Relaxed structures from a DFT study of Na on Al's site in YAl3N4 (Cm)

They can include metastable forms and reference structures, such as a clean host or a free molecule. Learned potentials proposed many of the starting structures, and made any amorphous part.

A periodic cell (Al26N36NaY9, charge -2), relaxed in r2SCAN:
72
Lattice="0 -9.8123 0 9.1326 0 5.0285 -8.6343 -4.9061 5.0669" pbc="T T T"
Y 0.034 -9.812 0.046
N 0.146 -4.908 1.298
N 0.156 -1.672 1.349
N 0.155 -8.139 1.351
Al 1.852 -4.904 2.046
Al 1.885 -8.108 2.089
Al 1.884 -1.697 2.09
Al -1.406 -8.162 2.374
Al -1.319 -4.911 2.44
Al -1.405 -1.657 2.374
N -1.58 -9.816 3.168
N 4.722 -8.191 3.389
N -1.23 -6.555 3.411
N 4.694 -4.908 3.437
N -1.228 -3.265 3.409
N 4.725 -1.625 3.388
N 1.515 -7.893 3.885
N 1.207 -4.901 3.894
N 1.512 -1.904 3.888
N -4.627 -9.81 3.99
N 7.158 -6.558 3.985
N -4.594 -6.526 3.969
N -4.592 -3.282 3.968
N 7.161 -3.253 3.986
Al 0.421 -6.534 4.409
Al 0.424 -3.269 4.41
Al 6.306 -1.629 4.45
Al -5.483 -11.452 4.492
Na 0.405 -9.807 4.484
Al -5.484 -8.169 4.492
Al 6.304 -8.181 4.45
Al -5.504 -4.904 4.488
Al 6.297 -4.905 4.485
Y -2.676 -9.814 5.019
Y 3.118 -4.911 4.978
Y 3.279 -8.18 5.072
Y -2.667 -6.548 5.061
Y -2.665 -3.266 5.059
Y 3.282 -1.64 5.071
N -2.546 -11.438 6.405
N -2.546 -8.188 6.404
N 5.961 -8.125 6.423
N 3.349 -6.492 6.388
N -2.551 -4.906 6.403
N 3.349 -3.329 6.386
N 5.96 -1.689 6.422
N -5.776 -11.421 6.476
N 3.376 -9.815 6.455
N -5.776 -8.201 6.477
N 0.099 -6.54 6.537
N -5.823 -4.904 6.497
N 6.041 -4.908 6.505
N 0.098 -3.268 6.537
N 0.095 -9.811 6.935
Al 5.05 -6.513 7.113
Al 5.05 -3.303 7.111
Al -0.865 -11.421 7.206
Al 5.144 -9.813 7.169
Al -0.865 -8.201 7.205
Al -0.848 -4.905 7.16
Al -4.043 -11.447 7.501
Al -4.043 -8.182 7.5
Al 1.879 -6.538 7.502
Al -4.066 -4.908 7.481
Al 1.879 -3.283 7.5
Al 1.899 -9.817 7.568
N 2.061 -11.496 8.516
N 2.059 -8.138 8.516
N 2.004 -4.91 8.505
N -1.404 -4.904 9.038
Y 0.5 -11.449 10.045
Y 0.5 -8.177 10.047

A periodic cell (Al26N36NaY9, atomic moments summing to 1.5 μB), relaxed in r2SCAN:
72
Lattice="0 -9.8123 0 9.1326 0 5.0285 -8.6343 -4.9061 5.0669" pbc="T T T"
Y -0.008 -9.816 0.076
N 0.142 -4.912 1.267
N 0.169 -8.143 1.374
N 0.169 -1.675 1.373
Al 1.904 -8.126 2.071
Al 1.837 -4.906 2.052
Al 1.902 -1.685 2.075
Al -1.415 -8.1 2.344
Al -1.417 -1.716 2.342
Al -1.326 -4.909 2.411
N -1.792 -9.814 3.023
N 4.668 -8.173 3.447
N -1.206 -6.537 3.415
N 4.709 -4.905 3.422
N -1.204 -3.279 3.412
N 4.673 -1.637 3.441
N 1.462 -7.906 3.866
N 1.265 -4.904 3.907
N 1.47 -1.898 3.874
N -4.713 -9.811 4.015
N 7.202 -9.81 3.982
N -4.59 -6.503 3.972
N -4.587 -3.308 3.975
Na 0.294 -9.811 4.264
Al 0.413 -6.498 4.431
Al 0.417 -3.309 4.428
Al 6.293 -1.653 4.446
Al 6.29 -8.158 4.451
Al -5.514 -4.906 4.498
Al 6.316 -4.905 4.455
Al -5.437 -11.543 4.607
Al -5.44 -8.08 4.605
Y -2.668 -6.496 5.047
Y 3.178 -4.908 4.996
Y -2.664 -3.31 5.047
Y 3.218 -11.426 5.108
Y -2.659 -9.811 5.051
Y 3.202 -8.204 5.108
N -2.65 -11.484 6.374
N 3.693 -9.813 6.412
N -2.65 -8.136 6.372
N 6.024 -8.043 6.396
N 3.344 -6.51 6.384
N -2.562 -4.903 6.444
N 3.346 -3.309 6.387
N 6.022 -1.772 6.392
N -5.795 -11.436 6.517
N -0.439 -9.81 6.523
N -5.797 -8.188 6.517
N 0.098 -6.541 6.531
N -5.816 -4.906 6.515
N 6.037 -4.906 6.489
N 0.097 -3.267 6.531
Al 5.482 -9.813 7.149
Al 5.057 -6.505 7.098
Al 5.059 -3.309 7.101
Al -0.957 -11.502 7.163
Al -0.958 -8.119 7.162
Al -0.861 -4.904 7.185
Al -4.08 -11.453 7.526
Al -4.081 -8.17 7.524
Al 1.887 -6.527 7.507
Al -4.066 -4.905 7.527
Al 1.887 -3.283 7.504
Al 2.77 -9.812 7.958
N 2.134 -11.472 8.513
N 2.132 -8.153 8.512
N 1.98 -4.905 8.524
N -1.44 -11.458 9.013
N -1.438 -8.165 9.012
Y 0.527 -11.466 10.029
Y 0.528 -8.167 10.031

A periodic cell (Al26N36NaY9, charge +2), relaxed in r2SCAN:
72
Lattice="0 -9.8123 0 9.1326 0 5.0285 -8.6343 -4.9061 5.0669" pbc="T T T"
Y -0.051 -9.775 0.15
N 0.137 -4.785 1.289
N 0.176 -8.074 1.382
N 0.327 -1.586 1.626
Al 2.132 -1.573 1.704
Al 1.944 -7.965 2.068
Al 1.834 -4.803 2.065
Al -1.471 -8.01 2.292
Al -1.338 -4.828 2.433
Al -1.403 -1.692 2.429
N -1.821 -9.745 2.957
N 4.724 -8.174 3.399
N -1.194 -6.463 3.395
N 4.73 -4.928 3.413
N -1.241 -3.221 3.545
N 4.592 -1.68 3.463
Na 0.367 -9.554 3.621
N -4.732 -9.82 3.939
N 1.614 -7.706 3.857
N 1.256 -4.702 3.942
N -4.66 -3.294 3.9
N -4.589 -6.504 3.976
N 7.159 -0.059 4.038
Al 6.301 -8.162 4.443
Al 0.452 -6.432 4.385
Al -5.526 -4.896 4.434
Al -5.437 -8.115 4.517
Al 6.323 -4.926 4.453
Al 6.224 -1.668 4.513
Al -5.483 -11.532 4.557
Al 0.227 -3.381 4.751
Y 2.977 -11.439 5.021
Y -2.693 -9.884 4.973
Y -2.655 -6.598 5.023
Y 3.187 -4.95 4.986
N 0.667 -11.216 5.052
Y 3.301 -8.194 5.111
Y -8.61 -8.036 5.066
Y -2.818 -3.409 5.066
N 0.04 -10.607 5.981
N -2.612 -11.54 6.336
N 3.67 -9.952 6.33
N 3.281 -3.282 6.327
N -2.547 -8.264 6.369
N 5.978 -8.014 6.353
N 3.334 -6.507 6.436
N 6.087 -1.795 6.418
N -5.73 -14.621 6.484
N -5.777 -11.333 6.462
N -5.725 -8.146 6.476
N -2.553 -5.033 6.451
N 6.028 -4.885 6.475
N 0.108 -6.574 6.562
N 0.046 -3.491 6.692
Al 5.016 -3.281 7.047
Al 5.454 -9.824 7.091
Al 5.048 -6.474 7.097
Al -0.993 -11.772 7.175
Al -1.014 -7.91 7.24
Al -0.894 -5.01 7.262
Al -4.059 -11.448 7.499
Al -4.016 -8.214 7.525
Al 1.874 -6.567 7.527
Al 1.876 -3.345 7.548
Al -4.021 -4.918 7.555
Al 2.744 -9.857 7.873
N 2.089 -11.492 8.488
N 2.083 -8.216 8.523
N 1.939 -4.964 8.591
N -1.405 -11.462 8.978
N -1.43 -8.172 9.02
Y 0.546 -11.37 10.037

A periodic cell (Al26N36NaY9, charge +2, atomic moments summing to 1.4 μB), relaxed in r2SCAN:
72
Lattice="0 -9.8123 0 9.1326 0 5.0285 -8.6343 -4.9061 5.0669" pbc="T T T"
Y -0.057 -9.796 0.155
N 0.131 -4.797 1.284
N 0.176 -8.078 1.37
N 0.333 -1.6 1.632
Al 2.14 -1.584 1.705
Al 1.933 -7.969 2.072
Al 1.829 -4.813 2.062
Al -1.464 -8.008 2.29
Al -1.351 -4.839 2.423
Al -1.415 -1.704 2.41
N -1.81 -9.751 2.925
N 4.71 -8.179 3.412
N -1.199 -6.466 3.4
N 4.722 -4.928 3.424
N -1.264 -3.233 3.52
N 4.596 -1.682 3.455
Na 0.391 -9.629 3.551
N 1.584 -7.744 3.866
N 1.249 -4.706 3.936
N -4.659 -3.295 3.913
N 7.16 -9.854 4.032
N -4.691 -9.815 3.966
N -4.593 -6.497 3.979
N 7.203 -3.248 3.974
Al 6.293 -8.151 4.445
Al 0.445 -6.443 4.382
Al -5.532 -4.891 4.439
Al -5.417 -8.12 4.53
Al 6.318 -4.917 4.457
Al 6.224 -1.654 4.517
Al -5.46 -11.521 4.575
Al 0.211 -3.369 4.692
Y -2.588 -9.915 4.99
Y -2.66 -6.605 5.022
Y 3.177 -4.946 4.991
Y 3.04 -11.434 5.083
N 0.734 -11.258 5.065
Y 3.29 -8.184 5.119
Y -8.598 -8.036 5.068
Y -2.819 -3.433 5.065
N -0.101 -10.597 5.784
N -2.665 -11.569 6.347
N 3.295 -3.296 6.349
N 3.695 -9.915 6.36
N -2.536 -8.275 6.379
N 5.988 -7.996 6.355
N 3.331 -6.5 6.439
N 6.07 -1.793 6.414
N -5.737 -14.624 6.491
N -5.793 -11.336 6.478
N -5.723 -8.156 6.48
N -2.548 -5.048 6.456
N 6.025 -4.885 6.473
N 0.112 -6.563 6.575
N 0.037 -3.451 6.665
Al 5.471 -9.809 7.111
Al 5.047 -6.47 7.097
Al 5.025 -3.288 7.064
Al -1.03 -11.745 7.156
Al -1.045 -7.849 7.275
Al -0.887 -4.985 7.257
Al -4.087 -11.451 7.509
Al -4.019 -8.222 7.524
Al 1.879 -6.559 7.539
Al -4.021 -4.921 7.56
Al 1.878 -3.325 7.552
Al 2.771 -9.847 7.898
N 2.111 -11.481 8.496
N 2.099 -8.209 8.534
N 1.931 -4.948 8.591
N -1.408 -11.446 8.965
Y 0.548 -11.375 10.025

A periodic cell (Al26N36NaY9, charge +4), relaxed in r2SCAN:
72
Lattice="0 -9.8123 0 9.1326 0 5.0285 -8.6343 -4.9061 5.0669" pbc="T T T"
Y -0.045 -9.854 0.134
N 0.141 -4.864 1.275
N 0.184 -8.18 1.391
N 0.349 -1.652 1.674
Al 2.173 -1.636 1.683
Al 1.85 -4.894 2.027
Al 1.959 -8.078 2.058
Al -1.464 -8.091 2.309
Al -1.362 -4.935 2.381
Al -1.422 -1.764 2.422
N -1.818 -9.825 3.009
Na 0.393 -9.8 3.408
N 4.754 -8.151 3.367
N -1.185 -6.549 3.386
N 4.749 -4.921 3.399
N -1.25 -3.334 3.503
N 4.543 -1.647 3.462
N -4.758 -9.833 3.917
N 1.571 -7.968 3.898
N 1.294 -4.909 3.903
N -4.686 -3.308 3.858
N -4.596 -6.522 3.953
N 7.191 -3.248 3.966
N 7.176 -0.047 3.991
Al 0.452 -6.608 4.386
Al -5.534 -4.915 4.397
Al -5.505 -11.552 4.536
Al 6.305 -8.19 4.467
Al -5.456 -8.115 4.496
Al 6.33 -4.919 4.456
Al 6.203 -1.665 4.498
Al 0.136 -3.732 4.646
Y 2.888 -11.416 5.017
Y -2.778 -9.788 4.973
Y -2.66 -6.513 5.007
Y 3.226 -4.952 4.984
Y -2.851 -3.311 5.032
Y 3.369 -8.213 5.103
Y -8.607 -8.104 5.07
N 0.787 -10.004 5.73
N -2.55 -11.435 6.319
N 3.655 -9.991 6.315
N 3.295 -3.241 6.268
N -2.571 -8.165 6.364
N 5.971 -8.075 6.369
N 3.339 -6.519 6.405
N -2.511 -4.909 6.414
N -5.72 -4.848 6.446
N 6.093 -1.814 6.405
N -5.774 -11.411 6.464
N 0.015 -9.695 6.52
N -5.72 -8.221 6.456
N 0.106 -6.557 6.522
N 6.018 -4.91 6.459
N 0.111 -3.335 6.534
Al 5.017 -3.293 7.017
Al 5.456 -9.873 7.094
Al 5.048 -6.503 7.087
Al -0.859 -4.985 7.225
Al -1.089 -11.86 7.259
Al -1.036 -7.883 7.257
Al -4.039 -11.426 7.487
Al -4.029 -8.2 7.526
Al 1.878 -6.572 7.495
Al -4.005 -4.898 7.526
Al 1.94 -3.317 7.532
Al 2.747 -9.861 7.884
N 2.065 -11.491 8.473
N 2.064 -8.213 8.498
N 1.918 -4.944 8.532
N -1.406 -11.484 9.018
Y 0.553 -11.462 10.053

A periodic cell (Al26N36NaY9, charge -1, atomic moments summing to 0.8 μB), relaxed in r2SCAN:
72
Lattice="0 -9.8123 0 9.1326 0 5.0285 -8.6343 -4.9061 5.0669" pbc="T T T"
Y 0.012 -9.817 0.057
N 0.143 -4.914 1.3
N 0.165 -8.153 1.377
N 0.165 -1.672 1.368
Al 1.857 -4.909 2.042
Al 1.914 -8.115 2.064
Al 1.911 -1.696 2.059
Al -1.419 -8.143 2.368
Al -1.331 -4.911 2.435
Al -1.418 -1.682 2.363
N -1.663 -9.82 3.113
N 4.691 -8.186 3.419
N -1.223 -6.552 3.42
N 4.714 -4.908 3.428
N -1.223 -3.271 3.418
N 4.693 -1.634 3.417
N 1.498 -7.897 3.865
N 1.239 -4.902 3.894
N 1.497 -1.913 3.862
N -4.606 -9.809 4.014
N 7.177 -6.561 3.983
N -4.603 -6.523 3.962
N -4.604 -3.281 3.959
N 7.183 -3.25 3.984
Na 0.372 -9.81 4.426
Al 0.414 -6.514 4.429
Al 0.41 -3.295 4.429
Al -5.474 -11.446 4.489
Al -5.471 -8.173 4.486
Al 6.294 -8.175 4.454
Al -5.509 -4.902 4.484
Al 6.315 -4.905 4.479
Al 6.297 -1.637 4.453
Y -2.659 -9.814 5.045
Y 3.153 -4.901 4.976
Y 3.241 -11.422 5.09
Y 3.242 -8.19 5.095
Y -2.68 -6.542 5.061
Y -2.682 -3.27 5.057
N -2.545 -11.451 6.41
N -2.543 -8.175 6.411
N 5.962 -8.104 6.421
N 3.338 -6.494 6.38
N -2.56 -4.905 6.415
N 3.335 -3.305 6.376
N 5.963 -1.708 6.417
N -5.773 -11.423 6.476
N 3.432 -9.812 6.495
N -5.776 -8.202 6.475
N 0.103 -6.536 6.524
N -5.813 -4.906 6.501
N 6.031 -4.905 6.502
N 0.103 -3.271 6.524
N 0.101 -9.813 6.891
Al 5.043 -6.508 7.108
Al 5.04 -3.299 7.106
Al -0.859 -11.429 7.2
Al 5.256 -9.815 7.214
Al -0.855 -8.194 7.2
Al -0.855 -4.903 7.162
Al -4.038 -11.448 7.508
Al -4.039 -8.182 7.505
Al 1.87 -6.521 7.499
Al -4.064 -4.909 7.501
Al 1.872 -3.289 7.499
Al 1.885 -9.818 7.577
N 2.063 -11.485 8.503
N 2.069 -8.142 8.493
N 1.99 -4.906 8.515
N -1.421 -14.716 9.038
Y 0.511 -11.464 10.056
Y 0.52 -8.179 10.051

A periodic cell (Al26N36NaY9, charge +1, atomic moments summing to 0.7 μB), relaxed in r2SCAN:
72
Lattice="0 -9.8123 0 9.1326 0 5.0285 -8.6343 -4.9061 5.0669" pbc="T T T"
N 0.118 -1.8 1.192
N 0.113 -4.96 1.285
N 0.112 -8.22 1.382
Al 1.817 -1.664 1.896
Al 1.829 -4.876 2.042
Al 1.889 -8.082 2.088
Al -1.437 -7.829 2.178
Al -1.311 -1.958 2.328
Al -1.378 -4.945 2.392
N 4.75 -8.149 3.326
N -1.201 -6.545 3.443
N 4.697 -4.923 3.433
N -1.325 -3.44 3.473
N 4.597 -1.633 3.471
N -0.439 -10.753 3.749
N 0.843 -11.319 3.86
N 1.617 -7.701 3.865
N 1.262 -4.743 3.921
N -4.628 -3.284 3.947
N -4.466 -9.806 3.975
N 7.191 -6.571 4.033
N -4.587 -6.498 4.01
N 7.062 -3.219 4.014
N 7.181 -0.018 3.97
Al 6.323 -8.191 4.381
Al 0.465 -6.418 4.428
Al -5.43 -11.422 4.486
Al -5.413 -8.172 4.516
Al -5.524 -4.892 4.473
Al 6.277 -4.922 4.493
Al 0.237 -3.331 4.527
Al 6.225 -1.616 4.515
Y 2.904 -11.431 4.927
Y -2.385 -9.837 4.885
Na 0.625 -9.299 5.017
Y 3.365 -8.123 5.034
Y 3.178 -4.919 5.006
Y -2.776 -13.091 5.122
Y -2.67 -6.552 5.084
N -2.542 -11.33 6.346
N 3.315 -9.874 6.321
N -2.577 -8.272 6.344
N 3.351 -3.208 6.291
N -5.8 -11.394 6.433
N 3.366 -6.499 6.409
N -2.579 -4.936 6.437
N 0.074 -13.051 6.536
N -5.801 -8.17 6.527
N 5.975 -8.176 6.507
N 0.085 -6.545 6.534
N -5.866 -4.896 6.512
N 5.999 -4.911 6.5
N 6.067 -1.625 6.572
Al 5.016 -9.86 7.119
N 0.082 -9.766 7.147
Al 5.027 -3.26 7.115
Al -0.888 -11.389 7.247
Al 5.015 -6.478 7.177
Al -0.874 -4.919 7.172
Al -0.957 -8.18 7.265
Al -4.059 -11.389 7.445
Al -4.043 -8.207 7.511
Al 1.897 -6.544 7.505
Al -4.091 -4.921 7.511
Al 1.929 -3.253 7.489
Al 1.934 -9.806 7.59
N 2.135 -11.461 8.49
N 2.161 -8.152 8.509
N 1.991 -4.883 8.477
Y 0.479 -8.317 9.89
Y 0.594 -11.496 10.002
Y 0.484 -4.957 10.086

A periodic cell (Al26N36NaY9, charge +3, atomic moments summing to 0.7 μB), relaxed in r2SCAN:
72
Lattice="0 -9.8123 0 9.1326 0 5.0285 -8.6343 -4.9061 5.0669" pbc="T T T"
Y -0.04 -9.844 0.132
N 0.136 -4.848 1.274
N 0.178 -8.154 1.355
N 0.358 -1.634 1.685
Al 2.178 -1.621 1.695
Al 1.953 -8.045 2.032
Al 1.85 -4.875 2.022
Al -1.455 -8.083 2.297
Al -1.366 -4.919 2.383
Al -1.411 -1.75 2.43
N -1.81 -9.813 3.004
N 4.73 -8.168 3.382
N -1.182 -6.534 3.375
N 4.74 -4.923 3.394
Na 0.403 -9.77 3.518
N -1.251 -3.319 3.512
N 4.518 -1.66 3.474
N 1.587 -7.891 3.829
N -4.764 -9.825 3.91
N 1.29 -4.855 3.903
N -4.67 -3.302 3.857
N -4.585 -6.519 3.954
N 7.177 -0.054 3.995
Al 6.305 -8.18 4.445
Al 0.465 -6.583 4.362
Al -5.524 -4.909 4.392
Al 6.331 -4.92 4.446
Al -5.498 -11.547 4.529
Al -5.452 -8.112 4.496
Al 6.209 -1.676 4.479
Al 0.135 -3.694 4.662
Y 2.863 -11.412 5.05
Y -2.787 -9.819 4.973
Y -2.643 -6.537 5.017
Y 3.221 -4.959 4.981
Y 3.317 -8.219 5.091
Y -8.608 -8.092 5.073
Y -2.838 -3.339 5.053
N 0.765 -10.105 5.84
N -2.589 -11.462 6.32
N 3.689 -9.99 6.317
N 3.297 -3.25 6.278
N -5.771 -11.389 6.444
N -2.558 -8.197 6.362
N 5.99 -8.066 6.359
N 3.337 -6.532 6.406
N -2.525 -4.948 6.43
N -5.715 -4.844 6.433
N 6.115 -1.815 6.395
N -5.716 -8.201 6.453
N 0.107 -6.57 6.516
N 6.016 -4.911 6.453
N 0.093 -3.331 6.545
N -0.115 -9.913 6.627
Al 5.028 -3.29 7.015
Al 5.469 -9.862 7.082
Al 5.052 -6.512 7.083
Al -1.031 -11.699 7.21
Al -0.964 -8.008 7.212
Al -0.865 -4.99 7.228
Al -4.049 -11.444 7.493
Al -4.015 -8.198 7.522
Al 1.866 -6.572 7.492
Al -4.014 -4.912 7.538
Al 1.924 -3.322 7.531
Al 2.744 -9.853 7.862
N 2.077 -11.488 8.467
N 2.066 -8.212 8.504
N 1.924 -4.947 8.537
N -1.416 -11.479 9.003
N -1.43 -8.165 9.012
Y 0.544 -11.428 10.03

A periodic cell (Al26N36NaY9, charge -2), relaxed in r2SCAN:
72
Lattice="0 -9.8123 0 9.1326 0 5.0285 -8.6343 -4.9061 5.0669" pbc="T T T"
Y 0.051 -9.816 0.038
N 0.061 -8.133 1.334
N 0.061 -1.688 1.334
N 0.153 -4.911 1.375
Al 1.788 -8.193 2.037
Al 1.787 -1.625 2.037
Al 1.865 -4.909 2.092
Al -1.367 -8.165 2.47
Al -1.336 -4.91 2.472
Al -1.367 -1.654 2.471
N -1.219 -9.816 3.445
N 4.757 -4.91 3.384
N -1.214 -6.54 3.453
N -1.213 -3.279 3.454
N 4.727 -7.917 3.627
N 4.725 -1.902 3.63
N 1.266 -8.181 3.915
N 1.264 -1.635 3.914
N -4.627 -9.815 3.986
N -4.667 -6.529 3.962
N 1.319 -4.909 3.971
N -4.667 -3.288 3.961
Al 0.399 -9.814 4.442
Al 6.357 -4.907 4.419
Al -5.516 -11.456 4.482
Al -5.515 -8.174 4.483
Al 6.334 -8.15 4.477
Al 0.398 -6.543 4.473
Al -5.598 -4.907 4.457
Al 0.398 -3.277 4.473
Al 6.334 -1.667 4.477
Y 3.184 -11.451 5.041
Y 3.188 -8.189 5.035
Y 3.294 -4.909 5.008
Y -8.597 -11.43 5.06
Y -2.699 -9.813 5.072
Y -8.597 -8.204 5.06
Y -2.72 -6.532 5.056
Y -2.723 -3.284 5.058
N -2.325 -4.909 6.237
N -6.181 -4.909 6.302
N -2.532 -11.452 6.402
N 3.389 -9.816 6.394
N -2.532 -8.177 6.404
N 3.365 -6.533 6.381
N 3.362 -3.29 6.383
N -5.828 -11.456 6.51
N 0.135 -9.815 6.491
N -5.827 -8.174 6.511
N 0.17 -6.582 6.504
N 6.032 -4.907 6.49
N 0.168 -3.235 6.505
N 6.032 -8.174 6.554
N 6.032 -1.641 6.555
Al -0.828 -11.452 7.132
Al 5.074 -9.814 7.137
Al -0.827 -8.175 7.133
Al 5.056 -6.545 7.13
Al -0.781 -4.909 7.138
Al 5.054 -3.27 7.126
Al -4.015 -11.435 7.53
Al 1.904 -9.815 7.483
Al -4.016 -8.197 7.531
Al 1.888 -6.548 7.474
Na -4.107 -4.91 7.519
Al 1.887 -3.27 7.476
N 1.944 -4.91 8.416
N 2.023 -11.446 8.469
N 2.024 -8.184 8.468
N -1.355 -11.426 9.003
N -1.354 -8.2 9.003
N -1.417 -4.908 9.017

A periodic cell (Al26N36NaY9), relaxed in r2SCAN:
72
Lattice="0 -9.8123 0 9.1326 0 5.0285 -8.6343 -4.9061 5.0669" pbc="T T T"
Y 0.139 -0.072 0.134
N 0.058 -8.107 1.344
N 0.125 -4.975 1.389
N 0.015 -1.813 1.361
Al 1.782 -8.199 2.024
Al 1.841 -4.95 2.105
Al 1.711 -1.726 2.067
Al -1.385 -8.14 2.45
Al -1.363 -4.954 2.489
Al -1.39 -1.681 2.503
Na 4.128 -0.464 2.476
N 5.186 -8.395 2.96
N -1.171 -9.8 3.399
N 4.75 -5.107 3.405
N -1.262 -3.348 3.521
N -1.294 -6.574 3.571
N 4.682 -2.118 3.808
N -4.632 -9.779 3.932
N 1.404 -8.17 3.95
N 1.241 -1.66 3.936
N -4.55 -6.508 4.013
N 1.3 -4.922 3.981
N -4.656 -3.284 3.996
N 7.315 -0.133 4.087
Al -5.506 -11.422 4.43
Al 0.437 -9.788 4.441
Al 6.528 -8.263 4.438
Al -5.599 -4.908 4.446
Al -5.5 -8.132 4.486
Al 0.412 -6.557 4.488
Al 6.354 -4.98 4.452
Al 0.378 -3.298 4.486
Al 6.328 -1.763 4.574
Y 3.507 -8.145 4.798
Y -2.683 -9.564 4.954
Y 3.27 -4.852 5.022
Y -2.756 -12.968 5.103
Y 3.117 -11.467 5.144
Y -2.689 -6.205 5.313
N -2.482 -11.228 6.244
N 3.383 -9.656 6.272
N 3.358 -6.582 6.291
N -6.275 -4.968 6.279
N 6.013 -8.165 6.443
N -2.621 -7.986 6.424
N 0.117 -13.029 6.523
N -5.801 -11.489 6.489
N 0.129 -9.725 6.477
N -5.835 -8.22 6.537
N 0.006 -6.466 6.503
N 6.022 -4.928 6.495
N 3.352 -3.3 6.457
N 6.006 -1.654 6.603
N -2.703 -4.389 6.927
Al -0.815 -11.362 7.085
Al 5.054 -9.799 7.091
Al 5.05 -6.54 7.132
Al -0.884 -8.129 7.153
Al 5.054 -3.287 7.154
Al -3.953 -11.467 7.333
Al -0.792 -4.801 7.33
Al 1.921 -9.696 7.428
Al 1.864 -6.522 7.417
Al 1.862 -3.252 7.497
Al -4.057 -8.304 7.581
N 2.039 -11.365 8.4
N 1.936 -4.908 8.403
N 2.04 -8.103 8.459
N -1.352 -11.48 8.964
N -1.379 -8.278 9.005
Y 0.562 -11.446 10.046
Y 0.528 -8.273 10.065

A periodic cell (Al26N36NaY9, charge +2), relaxed in r2SCAN:
72
Lattice="0 -9.8123 0 9.1326 0 5.0285 -8.6343 -4.9061 5.0669" pbc="T T T"
Y 0.185 -0.077 0.184
N 0.032 -8.064 1.316
N 0.105 -4.962 1.382
N 0.022 -1.822 1.387
Al 1.752 -8.156 2.024
Al 1.807 -4.917 2.11
Al 1.713 -1.744 2.085
Na 4.075 -0.33 2.416
Al -1.375 -8.153 2.463
Al -1.372 -4.953 2.488
Al -1.4 -1.684 2.5
N -1.147 -9.804 3.389
N 4.707 -5.029 3.423
N -1.302 -3.346 3.538
N -1.299 -6.592 3.578
N 4.741 -1.941 3.691
N -4.636 -9.796 3.936
N 1.434 -8.173 3.949
N -4.544 -6.505 4.025
N 1.258 -4.925 3.978
N -4.687 -3.288 3.973
N 1.252 -1.677 3.956
N 7.378 -0.17 4.124
Al -5.534 -11.418 4.412
Al 0.452 -9.803 4.446
Al -5.617 -4.921 4.409
Al -5.501 -8.144 4.497
Al 0.418 -6.576 4.487
Al 6.31 -4.974 4.472
Al 0.353 -3.3 4.485
Al 6.658 -8.321 4.61
Al 6.354 -1.761 4.577
Y 3.541 -8.138 4.848
Y -2.67 -9.569 4.921
Y 3.202 -4.889 5.04
Y -2.812 -12.978 5.067
Y 3.163 -11.474 5.094
Y -2.636 -6.231 5.295
N -2.536 -11.245 6.235
N 3.37 -9.676 6.264
N 3.366 -6.624 6.309
N -6.286 -4.935 6.256
N -2.613 -7.997 6.395
N 3.348 -3.302 6.418
N 0.055 -13.057 6.529
N -5.822 -11.468 6.485
N 0.108 -9.755 6.482
N -5.834 -8.209 6.543
N 6.01 -8.195 6.467
N 0.029 -6.516 6.509
N 6.011 -4.946 6.499
N 5.994 -1.668 6.589
Al -0.852 -11.377 7.068
Al 5.037 -9.829 7.104
N -2.606 -4.28 7.078
Al 5.05 -3.301 7.133
Al -0.892 -8.17 7.152
Al 5.064 -6.548 7.154
Al -4.053 -11.271 7.254
Al 1.905 -9.719 7.421
Al 1.868 -6.586 7.421
Al -0.548 -4.887 7.43
Al 1.874 -3.24 7.488
Al -4.066 -8.23 7.563
N -3.173 -13.324 7.971
N 2.015 -11.382 8.396
N 1.873 -4.927 8.354
N 2.042 -8.137 8.469
N -1.447 -11.53 8.958
N -1.405 -8.303 9.004
Y 0.514 -11.402 10.013
Y 0.511 -8.255 10.062

A periodic cell (Al26N36NaY9, charge -1, atomic moments summing to 0.8 μB), relaxed in r2SCAN:
72
Lattice="0 -9.8123 0 9.1326 0 5.0285 -8.6343 -4.9061 5.0669" pbc="T T T"
Y 0.037 -9.819 0.058
N 0.037 -8.126 1.338
N 0.039 -1.7 1.338
N 0.137 -4.913 1.392
Al 1.768 -8.18 2.034
Al 1.769 -1.639 2.035
Al 1.856 -4.91 2.093
Na 4.425 -9.821 2.491
Al -1.385 -8.159 2.483
Al -1.354 -4.911 2.478
Al -1.384 -1.663 2.483
N -1.233 -9.818 3.443
N 4.758 -4.911 3.366
N -1.244 -6.533 3.494
N -1.244 -3.289 3.495
N 4.709 -7.912 3.628
N 4.707 -1.913 3.632
N 1.252 -8.184 3.904
N 1.251 -1.632 3.903
N -4.619 -9.815 3.978
N -4.65 -6.52 3.979
N 1.318 -4.908 3.97
N -4.648 -3.296 3.981
Al 0.386 -9.814 4.435
Al -5.618 -4.908 4.445
Al 6.353 -4.908 4.408
Al -5.509 -11.454 4.484
Al -5.509 -8.176 4.482
Al 6.309 -8.109 4.477
Al 0.404 -6.545 4.461
Al 0.405 -3.273 4.46
Al 6.309 -1.707 4.479
Y 3.171 -8.162 5.049
Y 3.3 -4.91 5.012
Y -8.6 -11.419 5.058
Y -2.699 -9.813 5.067
Y -8.602 -8.219 5.059
Y -2.729 -6.497 5.124
Y -2.727 -3.326 5.126
Y 3.166 -1.658 5.053
N -6.225 -4.91 6.282
N -2.539 -11.469 6.393
N 3.387 -9.816 6.39
N -2.538 -8.162 6.397
N 3.377 -6.524 6.395
N 3.379 -3.297 6.398
N -5.837 -11.456 6.505
N 0.13 -9.817 6.488
N -5.837 -8.176 6.504
N 6.036 -8.172 6.537
N 0.195 -6.588 6.492
N -2.295 -4.915 6.461
N 6.036 -4.909 6.484
N 0.194 -3.231 6.492
N 6.037 -1.643 6.537
Al -0.818 -11.454 7.123
Al 5.075 -9.814 7.126
Al -0.816 -8.176 7.124
Al 5.067 -6.543 7.133
Al -0.618 -4.91 7.132
Al 5.069 -3.275 7.135
Al -4.037 -11.436 7.527
Al 1.909 -9.816 7.488
Al -4.039 -8.2 7.527
Al 1.904 -6.564 7.479
Al 1.904 -3.259 7.479
N 1.91 -4.911 8.41
N 2.028 -11.446 8.474
N 2.027 -8.188 8.475
N -1.356 -11.426 8.986
N -1.358 -8.201 8.985
N -1.438 -4.907 8.959
